Relaxed structures: P4/mmm FePd(101) on P63/mmc Tc(0001)

1 cell of FePd(101) on 2 of Tc(0001), with [010] along [11-20]; the film is strained by +3.0% and +1.2% in the plane and −2.3% along its normal. The learned potential PET-MAD placed the film on the substrate, for up to three pairs of terminations. DFT then relaxed up to 6 Å on each side of the interface, with the rest of the substrate held and the rest of the film rigid, and the same atoms of each slab alone.

The interface (6 Fe, 6 Pd and 12 Tc atoms), relaxed in r2SCAN+rVV10:
24
Lattice="2.7333 0 0 0 4.7343 0 0 0 38.4" pbc="T T F"
Tc 0.005 1.581 7.396
Tc 1.372 3.948 7.396
Tc 1.372 0.795 9.493
Tc 0.006 3.162 9.493
Tc 0.001 1.576 11.702
Tc 1.368 3.943 11.702
Tc 1.369 0.813 13.83
Tc 0.002 3.18 13.817
Tc 0.002 1.577 16.078
Tc 1.368 3.945 16.107
Tc 1.369 0.793 18.177
Tc 0.002 3.176 18.192
Fe 1.369 3.944 20.319
Pd 0.002 1.544 20.439
Pd 0.002 3.377 22.49
Fe 1.369 0.995 22.608
Fe 1.369 2.568 24.646
Pd 0.002 0.194 24.703
Pd 0.002 1.841 26.831
Fe 1.369 4.208 26.831
Fe 1.369 1.107 28.966
Pd 0.002 3.474 28.966
Pd 0.002 0.372 31.101
Fe 1.369 2.739 31.101

The strained slab of P4/mmm FePd(101) alone (6 Fe and 6 Pd atoms), relaxed in r2SCAN+rVV10:
12
Lattice="2.7333 0 0 0 4.7343 0 0 0 24" pbc="T T F"
Pd 0.001 1.562 6.611
Fe 1.367 4.001 6.751
Fe 1.367 0.819 8.704
Pd 0.001 3.175 8.798
Pd 0.001 0.149 10.898
Fe 1.367 2.514 10.944
Pd 0.001 1.764 13.067
Fe 1.367 4.131 13.067
Fe 1.367 1.029 15.202
Pd 0.001 3.396 15.202
Pd 0.001 0.295 17.337
Fe 1.367 2.662 17.337
